Relaxed structures from a DFT study of the fcc Cu(111) / 4 atomic planes of rock-salt TiN(001) / fcc Cu(111) junction

They can include metastable forms and reference structures, such as a clean host or a free molecule. Learned potentials proposed many of the starting structures, and made any amorphous part.

The stack (Cu50N12Ti12), relaxed in r2SCAN under constraints:
74
Lattice="4.3303 0 0 -2.1652 6.3302 0 0 0 42" pbc="T T F"
Cu 2.964 0 6.5
Cu 0.799 1.266 6.5
Cu 2.964 2.532 6.5
Cu 0.799 3.798 6.5
Cu -1.366 5.064 6.5
Cu 1.505 0 8.572
Cu 3.671 1.266 8.572
Cu 1.505 2.532 8.572
Cu -0.66 3.798 8.572
Cu 1.505 5.064 8.572
Cu 0.054 0.015 10.627
Cu 2.219 3.782 10.627
Cu 0.071 5.064 10.603
Cu 2.19 1.279 10.656
Cu 0.024 2.519 10.656
Cu -1.365 5.06 12.605
Cu 2.932 0.025 12.654
Cu 0.766 3.765 12.655
Cu 0.713 1.293 12.807
Cu 2.878 2.497 12.81
Cu 1.515 5.06 14.548
Cu -0.654 3.811 14.678
Cu -0.655 6.311 14.675
Cu 3.663 1.181 15.081
Cu 1.498 2.61 15.084
Ti 1.474 0.823 17.23
N 3.642 0.851 17.199
N 1.477 2.935 17.199
Ti -0.691 2.962 17.23
N -0.688 5.058 17.23
Ti 1.473 5.058 17.167
N 1.476 0.842 19.278
Ti 3.641 0.822 19.301
N -0.689 2.943 19.278
Ti 1.476 2.963 19.301
Ti -0.689 5.058 19.301
N 1.476 5.058 19.256
Ti 1.475 0.822 21.404
N 3.64 0.842 21.427
N 1.475 2.943 21.426
Ti -0.69 2.963 21.404
N -0.69 5.057 21.449
Ti 1.475 5.058 21.404
Ti 3.642 0.823 23.477
N 1.474 0.851 23.507
N -0.691 2.935 23.505
Ti 1.477 2.962 23.473
Ti -0.687 5.058 23.538
N 1.474 5.057 23.475
Cu 1.453 1.195 25.628
Cu -0.712 2.623 25.618
Cu 1.441 3.828 26.022
Cu 1.44 6.328 26.036
Cu -0.729 5.075 26.157
Cu 0.073 1.31 27.901
Cu 2.239 2.515 27.893
Cu 0.021 3.781 28.049
Cu 2.184 0.041 28.053
Cu 2.152 5.075 28.1
Cu 2.927 1.289 30.05
Cu 0.762 2.529 30.049
Cu 0.732 0.025 30.08
Cu 2.898 3.792 30.077
Cu 0.715 5.073 30.103
Cu 3.611 0.009 32.134
Cu 1.446 1.276 32.134
Cu -0.719 2.542 32.134
Cu 1.446 3.808 32.134
Cu -0.719 5.074 32.134
Cu 2.152 0.009 34.206
Cu -0.013 1.276 34.206
Cu 2.152 2.542 34.206
Cu -0.013 3.808 34.206
Cu 2.152 5.074 34.206

The stack (Cu50N12Ti12), relaxed in r2SCAN under constraints:
74
Lattice="4.3303 0 0 -2.1652 6.3302 0 0 0 42" pbc="T T F"
Cu 2.964 0 6.5
Cu 0.799 1.266 6.5
Cu 2.964 2.532 6.5
Cu 0.799 3.798 6.5
Cu -1.366 5.064 6.5
Cu 1.505 0 8.572
Cu 3.671 1.266 8.572
Cu 1.505 2.532 8.572
Cu -0.66 3.798 8.572
Cu 1.505 5.064 8.572
Cu 2.222 1.281 10.627
Cu 0.056 5.048 10.626
Cu -2.092 6.329 10.603
Cu 0.027 2.544 10.657
Cu 2.191 3.784 10.656
Cu 0.804 6.325 12.605
Cu 0.771 1.29 12.654
Cu -1.395 5.031 12.655
Cu 2.882 2.558 12.807
Cu 0.717 3.762 12.809
Cu -0.644 6.326 14.55
Cu 3.683 1.246 14.675
Cu 1.518 5.076 14.676
Cu 1.506 2.445 15.083
Cu -0.659 3.875 15.086
Ti -0.675 2.084 17.23
N 1.492 2.113 17.2
N -0.673 4.2 17.198
Ti 1.49 4.228 17.232
Ti -0.675 6.324 17.165
N 1.492 6.323 17.235
N -0.674 2.104 19.279
Ti 1.491 2.092 19.301
Ti -0.674 4.225 19.291
N 1.491 4.209 19.272
N -0.674 6.323 19.266
Ti 1.491 6.32 19.312
Ti -0.674 2.112 21.407
N 1.491 2.1 21.429
N -0.674 4.211 21.442
Ti 1.491 4.215 21.397
Ti -0.674 6.31 21.417
N 1.491 6.325 21.437
N 1.492 0.005 23.511
N -0.673 2.092 23.508
Ti 1.49 2.12 23.478
Ti -0.676 4.21 23.543
N 1.493 4.212 23.473
Ti 1.49 6.306 23.477
Cu 1.507 0.332 25.622
Cu 3.672 1.762 25.624
Cu 1.519 2.962 26.032
Cu 1.519 5.462 26.033
Cu -0.643 4.212 26.159
Cu 2.884 0.446 27.9
Cu 0.719 1.65 27.9
Cu 2.938 2.919 28.054
Cu 0.806 4.213 28.103
Cu -1.392 5.508 28.053
Cu 0.029 0.433 30.052
Cu 2.194 1.673 30.053
Cu 0.058 2.937 30.082
Cu 2.241 4.218 30.105
Cu 0.059 5.5 30.081
Cu 1.508 0.421 32.137
Cu 3.673 1.688 32.137
Cu 1.508 2.954 32.137
Cu -0.657 4.22 32.137
Cu 1.508 5.486 32.137
Cu 2.967 0.421 34.209
Cu 0.802 1.688 34.209
Cu 2.967 2.954 34.209
Cu 0.802 4.22 34.209
Cu -1.363 5.486 34.209

The stack (Cu50N12Ti12), relaxed in r2SCAN under constraints:
74
Lattice="4.3303 0 0 -2.1652 6.3302 0 0 0 42" pbc="T T F"
Cu 2.964 0 6.5
Cu 0.799 1.266 6.5
Cu 2.964 2.532 6.5
Cu 0.799 3.798 6.5
Cu -1.366 5.064 6.5
Cu 1.505 0 8.572
Cu 3.671 1.266 8.572
Cu 1.505 2.532 8.572
Cu -0.66 3.798 8.572
Cu 1.505 5.064 8.572
Cu 2.22 1.28 10.625
Cu 0.055 5.047 10.629
Cu -2.093 6.328 10.604
Cu 0.026 2.545 10.655
Cu 2.191 3.785 10.658
Cu 0.802 6.327 12.607
Cu 0.768 1.29 12.652
Cu -1.395 5.032 12.66
Cu 2.879 2.557 12.8
Cu 0.715 3.761 12.816
Cu 1.519 0.007 14.553
Cu 3.681 1.259 14.675
Cu 1.515 5.085 14.677
Cu 1.505 2.458 15.089
Cu -0.661 3.888 15.091
Ti 1.483 0.002 17.173
N 3.652 0.003 17.242
Ti -0.681 2.097 17.236
N 1.486 2.126 17.203
N -0.679 4.213 17.206
Ti 1.484 4.242 17.236
N 1.485 0.002 19.272
Ti 3.65 0.006 19.317
N -0.68 2.116 19.277
Ti 1.485 2.101 19.297
Ti -0.68 4.233 19.307
N 1.485 4.221 19.285
Ti 1.485 0.014 21.422
N 3.65 -0.001 21.442
Ti -0.68 2.11 21.401
N 1.485 2.114 21.447
N -0.68 4.224 21.433
Ti 1.485 4.213 21.412
Ti 3.649 0.019 23.484
N -0.679 2.113 23.477
Ti 1.484 2.113 23.546
Ti -0.681 4.204 23.481
N 1.487 4.232 23.511
N -0.679 6.32 23.516
Cu 1.503 4.545 25.623
Cu -0.661 5.975 25.633
Cu 3.681 0.84 26.05
Cu -0.652 3.344 26.037
Cu 1.518 2.094 26.165
Cu -1.451 4.672 27.898
Cu 0.713 5.876 27.924
Cu 0.768 0.814 28.07
Cu 2.966 2.107 28.112
Cu 0.769 3.402 28.057
Cu 2.22 0.83 30.096
Cu 0.071 2.112 30.115
Cu 2.219 3.392 30.087
Cu 0.024 4.653 30.061
Cu 2.191 5.894 30.065
Cu 3.67 0.842 32.148
Cu 1.505 2.108 32.148
Cu -0.66 3.374 32.148
Cu 1.505 4.64 32.148
Cu -0.66 5.906 32.148
Cu 0.798 0.842 34.219
Cu 2.964 2.108 34.219
Cu 0.798 3.374 34.219
Cu -1.367 4.64 34.219
Cu 0.798 5.906 34.219

The stack (Cu48N12Ti12), relaxed in r2SCAN under constraints:
72
Lattice="4.3303 0 0 -2.1652 6.3302 0 0 0 42" pbc="T T F"
Cu 2.964 0 6.5
Cu 0.799 1.266 6.5
Cu 2.964 2.532 6.5
Cu 0.799 3.798 6.5
Cu -1.366 5.064 6.5
Cu 1.505 0 8.572
Cu 3.671 1.266 8.572
Cu 1.505 2.532 8.572
Cu -0.66 3.798 8.572
Cu 1.505 5.064 8.572
Cu 0.052 2.537 10.633
Cu 2.218 3.8 10.601
Cu 0.051 5.064 10.635
Cu 0.026 0.003 10.651
Cu 2.192 1.267 10.652
Cu 2.923 2.552 12.668
Cu 0.808 3.799 12.708
Cu -1.411 5.049 12.668
Cu 2.836 0.013 12.766
Cu 0.673 1.257 12.76
Cu -0.619 3.809 14.639
Cu 2.106 1.558 14.68
Cu 2.118 6.068 14.68
Ti -0.226 1.713 16.643
N 1.916 1.707 16.602
N -0.226 3.814 16.555
Ti 1.89 3.814 16.64
Ti -0.224 5.914 16.643
N 1.916 5.921 16.601
N -0.242 1.703 18.671
Ti 1.928 1.702 18.698
Ti -0.248 3.814 18.684
N 1.925 3.814 18.66
N -0.241 5.924 18.671
Ti 1.928 5.926 18.698
Ti -0.241 1.72 20.799
N 1.924 1.701 20.817
N -0.242 3.814 20.831
Ti 1.923 3.814 20.786
Ti -0.242 5.907 20.8
N 1.924 5.927 20.818
N -0.242 1.691 22.895
Ti 1.926 1.719 22.867
Ti -0.238 3.814 22.938
N 1.923 3.813 22.852
N -0.242 5.936 22.895
Ti 1.926 5.908 22.869
Cu -0.272 1.376 25.007
Cu -0.272 6.273 25.014
Cu 1.88 2.577 25.417
Cu 1.88 5.078 25.426
Cu -0.29 3.825 25.546
Cu 0.51 0.062 27.292
Cu 2.676 1.266 27.288
Cu 0.458 2.533 27.443
Cu 0.456 5.122 27.444
Cu 2.59 3.827 27.494
Cu 3.359 0.041 29.443
Cu 1.194 1.281 29.443
Cu 3.331 2.544 29.472
Cu 1.148 3.825 29.496
Cu -1 5.107 29.473
Cu 1.874 0.028 31.528
Cu -0.291 1.294 31.528
Cu 1.874 2.56 31.528
Cu -0.291 3.826 31.528
Cu 1.874 5.092 31.528
Cu 0.415 0.028 33.6
Cu 2.58 1.294 33.6
Cu 0.415 2.56 33.6
Cu 2.58 3.826 33.6
Cu 0.415 5.092 33.6

The stack (Cu48N12Ti12), relaxed in r2SCAN under constraints:
72
Lattice="4.3303 0 0 -2.1652 6.3302 0 0 0 42" pbc="T T F"
Cu 2.964 0 6.5
Cu 0.799 1.266 6.5
Cu 2.964 2.532 6.5
Cu 0.799 3.798 6.5
Cu -1.366 5.064 6.5
Cu 1.505 0 8.572
Cu 3.671 1.266 8.572
Cu 1.505 2.532 8.572
Cu -0.66 3.798 8.572
Cu 1.505 5.064 8.572
Cu 0.052 2.515 10.627
Cu 2.234 3.797 10.604
Cu 0.052 5.078 10.628
Cu 0.023 0.012 10.658
Cu 2.188 1.251 10.656
Cu 0.796 3.792 12.606
Cu 2.928 2.498 12.656
Cu -1.401 5.086 12.656
Cu 2.875 0.025 12.81
Cu 0.709 1.229 12.811
Cu -0.652 3.79 14.553
Cu 1.509 2.54 14.68
Cu 1.509 5.042 14.677
Cu 3.661 1.341 15.092
Cu -0.669 6.238 15.091
Ti 1.472 1.693 17.231
N 3.639 1.665 17.208
Ti -0.696 3.787 17.162
N 1.474 3.787 17.243
N -0.691 5.908 17.204
Ti 1.472 5.881 17.231
N 1.474 1.674 19.282
Ti 3.639 1.691 19.302
N -0.693 3.788 19.268
Ti 1.472 3.784 19.311
Ti -0.692 5.886 19.3
N 1.473 5.9 19.282
Ti 1.48 1.679 21.402
N 3.638 1.676 21.431
Ti -0.696 3.79 21.414
N 1.473 3.787 21.438
N -0.692 5.899 21.429
Ti 1.47 5.893 21.401
N 1.458 1.676 23.535
Ti 3.672 1.676 23.457
N -0.684 3.783 23.504
Ti 1.457 3.778 23.459
Ti -0.709 5.907 23.457
N 1.481 5.901 23.5
Cu 1.847 1.68 25.447
Cu -0.879 3.938 25.427
Cu 1.278 5.753 25.426
Cu 2.609 0.445 27.426
Cu 0.395 1.694 27.362
Cu 2.604 2.938 27.425
Cu 0.528 4.238 27.358
Cu -1.634 5.477 27.352
Cu 4.096 0.42 29.454
Cu 1.91 1.697 29.468
Cu -0.235 2.974 29.454
Cu 1.936 4.239 29.47
Cu -0.23 5.487 29.472
Cu 1.218 0.435 31.526
Cu 3.383 1.701 31.526
Cu 1.218 2.967 31.526
Cu -0.948 4.233 31.526
Cu 1.218 5.499 31.526
Cu 2.677 0.435 33.598
Cu 0.511 1.701 33.598
Cu 2.677 2.967 33.598
Cu 0.511 4.233 33.598
Cu -1.654 5.499 33.598

The stack (Cu51N12Ti12), relaxed in r2SCAN under constraints:
75
Lattice="4.3303 0 0 -2.1652 6.3302 0 0 0 42" pbc="T T F"
Cu 2.964 0 6.5
Cu 0.799 1.266 6.5
Cu 2.964 2.532 6.5
Cu 0.799 3.798 6.5
Cu -1.366 5.064 6.5
Cu 1.505 0 8.572
Cu 3.671 1.266 8.572
Cu 1.505 2.532 8.572
Cu -0.66 3.798 8.572
Cu 1.505 5.064 8.572
Cu 2.181 1.265 10.616
Cu 2.221 3.809 10.606
Cu 0.056 5.052 10.608
Cu 0.054 0.009 10.669
Cu 0.058 2.525 10.668
Cu 2.84 0.013 12.626
Cu 2.849 2.517 12.617
Cu 0.816 3.826 12.706
Cu -1.354 5.03 12.693
Cu 0.6 1.26 12.98
Cu -0.508 3.413 14.643
Cu 1.698 5.503 14.645
Cu 2.348 1.29 14.672
Cu 0.146 1.292 15.742
Cu 1.681 3.391 15.783
Cu -0.448 5.522 15.788
N -0.28 1.293 17.727
Ti 1.937 1.295 17.717
Ti -0.297 3.397 17.702
Ti 1.872 5.514 17.703
N 1.899 3.401 17.751
N -0.267 5.512 17.751
Ti -0.266 1.289 19.817
N 1.894 1.294 19.787
N -0.272 3.401 19.783
Ti 1.89 3.408 19.817
Ti -0.275 5.511 19.806
N 1.893 5.513 19.774
N -0.271 1.296 21.937
Ti 1.892 1.281 21.925
Ti -0.272 3.413 21.927
N 1.892 3.4 21.937
Ti 1.893 5.515 21.917
N -0.273 5.512 21.951
Ti -0.27 1.276 23.985
N 1.892 1.305 24.02
N -0.272 3.392 24.021
Ti 1.894 3.421 23.984
Ti -0.27 5.513 24.049
N 1.892 5.513 23.988
Cu 1.877 1.642 26.14
Cu -0.289 3.069 26.136
Cu 1.866 4.273 26.545
Cu 4.031 0.443 26.55
Cu -0.303 5.522 26.674
Cu 0.501 1.756 28.418
Cu 2.667 2.961 28.416
Cu 2.612 0.487 28.572
Cu 0.449 4.229 28.571
Cu -1.751 5.522 28.62
Cu 1.162 0.471 30.602
Cu 3.357 1.735 30.571
Cu 1.191 2.975 30.571
Cu -1.003 4.238 30.6
Cu 1.145 5.519 30.625
Cu 4.043 0.455 32.658
Cu 1.878 1.721 32.658
Cu -0.288 2.987 32.658
Cu 1.878 4.253 32.658
Cu -0.288 5.519 32.658
Cu 2.584 0.455 34.73
Cu 0.419 1.721 34.73
Cu 2.584 2.987 34.73
Cu 0.419 4.253 34.73
Cu -1.746 5.519 34.73

One of the parted halves (Cu25N12Ti12), relaxed in r2SCAN with the first 10 atoms held:
49
Lattice="4.3303 0 0 -2.1652 6.3302 0 0 0 42" pbc="T T F"
Cu 2.964 0 6.5
Cu 0.799 1.266 6.5
Cu 2.964 2.532 6.5
Cu 0.799 3.798 6.5
Cu -1.366 5.064 6.5
Cu 1.505 0 8.572
Cu 3.671 1.266 8.572
Cu 1.505 2.532 8.572
Cu -0.66 3.798 8.572
Cu 1.505 5.064 8.572
Cu 2.222 1.28 10.628
Cu 0.056 5.047 10.627
Cu -2.091 6.329 10.604
Cu 0.028 2.544 10.658
Cu 2.192 3.784 10.658
Cu 0.807 6.324 12.607
Cu 0.775 1.288 12.657
Cu -1.391 5.03 12.657
Cu 2.885 2.556 12.81
Cu 0.72 3.761 12.812
Cu -0.638 6.323 14.556
Cu 3.689 1.245 14.679
Cu 1.524 5.072 14.68
Cu 1.513 2.442 15.092
Cu -0.652 3.873 15.093
Ti -0.663 2.084 17.23
N 1.504 2.112 17.214
N -0.661 4.2 17.214
Ti 1.502 4.227 17.23
Ti -0.665 6.32 17.161
N 1.505 6.32 17.252
N -0.662 2.102 19.274
Ti 1.504 2.086 19.323
Ti -0.661 4.224 19.324
N 1.504 4.208 19.274
N -0.661 6.321 19.26
Ti 1.503 6.32 19.333
Ti -0.661 2.1 21.392
N 1.504 2.101 21.428
N -0.661 4.209 21.428
Ti 1.504 4.211 21.392
Ti -0.661 6.32 21.405
N 1.504 6.32 21.437
Ti 1.505 2.099 23.399
Ti -0.661 4.211 23.399
Ti 1.504 6.32 23.404
N -0.661 2.101 23.557
N 1.504 4.209 23.557
N -0.661 6.32 23.564

One of the parted halves (Cu25), relaxed in r2SCAN with the first 10 atoms held:
25
Lattice="4.3303 0 0 -2.1652 6.3302 0 0 0 42" pbc="T T F"
Cu 1.508 0.421 32.137
Cu 3.673 1.688 32.137
Cu 1.508 2.954 32.137
Cu -0.657 4.22 32.137
Cu 1.508 5.486 32.137
Cu 2.967 0.421 34.209
Cu 0.802 1.688 34.209
Cu 2.967 2.954 34.209
Cu 0.802 4.22 34.209
Cu -1.363 5.486 34.209
Cu 1.46 0.414 25.958
Cu 3.624 1.68 25.957
Cu 1.459 2.946 25.959
Cu -0.706 4.212 25.959
Cu 1.46 5.478 25.959
Cu 2.919 0.416 28.007
Cu 0.753 1.682 28.007
Cu 2.918 2.948 28.007
Cu 0.753 4.214 28.007
Cu -1.412 5.48 28.007
Cu 0.049 0.418 30.073
Cu 2.213 1.685 30.072
Cu 0.048 2.95 30.073
Cu 2.214 4.217 30.072
Cu 0.049 5.483 30.072
